Relaxed structures: Ta8Pd

In Ta8Pd, a fraction x of the Ta atoms was replaced by V. Every composition used one cell of 9 atoms with 8 of these sites, and the atoms and the lattice relaxed.

Ta8Pd (I4/mmm), relaxed in HSE06:
{"group": "I4/mmm", "cell": {"a": 9.69, "c": 3.388}, "sites": [["Pd", "2a", 0, 0, 0], ["Ta", "8h", 0.1676, 0.1676, 0.5], ["Ta", "8i", 0, 0.3323, 0]]}

Ta8Pd (I4/mmm), relaxed in HSE03:
{"group": "I4/mmm", "cell": {"a": 9.694, "c": 3.388}, "sites": [["Pd", "2a", 0, 0, 0], ["Ta", "8h", 0.1675, 0.1675, 0.5], ["Ta", "8i", 0, 0.3322, 0]]}

Ta6V2Pd (Immm), relaxed in PBEsol:
{"group": "Immm", "cell": {"a": 3.274, "b": 9.402, "c": 9.538}, "sites": [["Pd", "2a", 0, 0, 0], ["Ta", "4i", 0, 0, 0.3402], ["Ta", "8l", 0, 0.3289, 0.3362], ["V", "4g", 0, 0.3318, 0]]}

Ta6V2Pd (Immm), relaxed in HSE06:
{"group": "Immm", "cell": {"a": 3.269, "b": 9.482, "c": 9.661}, "sites": [["Pd", "2a", 0, 0, 0], ["Ta", "4i", 0, 0, 0.3431], ["Ta", "8l", 0, 0.3272, 0.3373], ["V", "4g", 0, 0.3317, 0]]}

Ta4V4Pd (Cm), relaxed in PBEsol:
{"group": "Cm", "cell": {"a": 13.109, "b": 3.184, "c": 9.256, "beta": 134.73}, "sites": [["Pd", "2a", 0.4939, 0.5, 0.9939], ["Ta", "2a", 0.1658, 0.5, 0.9973], ["Ta", "2a", 0.1739, 0.5, 0.6776], ["Ta", "2a", 0.1759, 0.5, 0.3405], ["Ta", "2a", 0.4928, 0.5, 0.3254], ["V", "2a", 0.3285, 0, 0.0001], ["V", "2a", 0.3381, 0, 0.3421], ["V", "2a", 0.3387, 0, 0.662], ["V", "2a", 0.4925, 0.5, 0.661]]}

Ta4V4Pd (Cm), relaxed in HSE06:
{"group": "Cm", "cell": {"a": 13.171, "b": 3.19, "c": 9.304, "beta": 134.36}, "sites": [["Pd", "2a", 0.0047, 0, 0.004], ["Ta", "2a", 0.0118, 0, 0.6784], ["Ta", "2a", 0.3226, 0, 0.658], ["Ta", "2a", 0.3244, 0, 0.3199], ["Ta", "2a", 0.3346, 0, 0.0038], ["V", "2a", 0.0119, 0, 0.3436], ["V", "2a", 0.1583, 0.5, 0.3378], ["V", "2a", 0.1607, 0.5, 0.6554], ["V", "2a", 0.1711, 0.5, 0.999]]}

Ta4V4Pd (Cm), relaxed in HSE03:
{"group": "Cm", "cell": {"a": 13.174, "b": 3.193, "c": 9.306, "beta": 134.41}, "sites": [["Pd", "2a", 0.005, 0, 0.0044], ["Ta", "2a", 0.0112, 0, 0.6779], ["Ta", "2a", 0.3228, 0, 0.6582], ["Ta", "2a", 0.3246, 0, 0.3202], ["Ta", "2a", 0.3344, 0, 0.0037], ["V", "2a", 0.0114, 0, 0.343], ["V", "2a", 0.1587, 0.5, 0.3377], ["V", "2a", 0.1609, 0.5, 0.6557], ["V", "2a", 0.1711, 0.5, 0.9993]]}

Ta2V6Pd (Immm), relaxed in PBEsol:
{"group": "Immm", "cell": {"a": 3.088, "b": 9.064, "c": 9.093}, "sites": [["Pd", "2a", 0, 0, 0], ["Ta", "4g", 0, 0.3306, 0], ["V", "4i", 0, 0, 0.322], ["V", "8l", 0, 0.3336, 0.3243]]}

Ta2V6Pd (Immm), relaxed in HSE06:
{"group": "Immm", "cell": {"a": 3.093, "b": 9.126, "c": 9.127}, "sites": [["Pd", "2a", 0, 0, 0], ["Ta", "4i", 0, 0, 0.3306], ["V", "4g", 0, 0.3197, 0], ["V", "8l", 0, 0.3224, 0.3351]]}

V8Pd (I4/mmm), relaxed in PBEsol:
{"group": "I4/mmm", "cell": {"a": 8.837, "c": 3.017}, "sites": [["Pd", "2a", 0, 0, 0], ["V", "8h", 0.1719, 0.1719, 0.5], ["V", "8i", 0, 0.3335, 0]]}

V8Pd (I4/mmm), relaxed in HSE06:
{"group": "I4/mmm", "cell": {"a": 8.837, "c": 3.037}, "sites": [["Pd", "2a", 0, 0, 0], ["V", "8h", 0.1723, 0.1723, 0.5], ["V", "8i", 0, 0.3344, 0]]}
